Relaxed surfaces of CdZnTe2 (P-4m2)

Miller indices refer to the conventional cell with roughly a = 4.5 Å, c = 6.4 Å. A slab's termination, or an adsorbate's site, needn't be the most stable one. Unless it was free, the lattice is the bulk crystal's, which may come from another functional.

A (210) slab (7 Cd, 14 Te and 7 Zn atoms), relaxed in r2SCAN with the first 12 atoms held:
28
Lattice="6.3801 0 0 0 9.9805 0 0 0 29.3507" pbc="T T F"
Te 1.725 0 12.18
Zn 3.19 4.99 12.18
Te 4.655 2.994 13.178
Cd 0 7.984 13.178
Zn 3.19 0.998 14.176
Te 1.725 5.988 14.176
Cd 0 3.992 15.174
Te 4.655 8.982 15.174
Te 1.725 1.996 16.172
Zn 3.19 6.986 16.172
Cd 0 0 17.17
Te 4.655 4.99 17.17
Te 2.069 7.916 8.064
Cd 0.105 9.625 8.431
Te 4.528 1.234 9.141
Cd 0.558 6.22 9.712
Te 1.915 3.911 10.13
Zn 3.283 9.106 10.186
Te 4.687 7.006 11.138
Cd 0.027 2.11 11.161
Zn 3.227 2.882 18.168
Te 1.729 7.945 18.154
Cd 0.07 5.845 19.196
Te 4.877 1.153 19.296
Zn 3.737 8.874 19.542
Te 1.619 3.692 20.198
Zn 3.262 5.462 20.655
Te 4.89 7.228 21.222
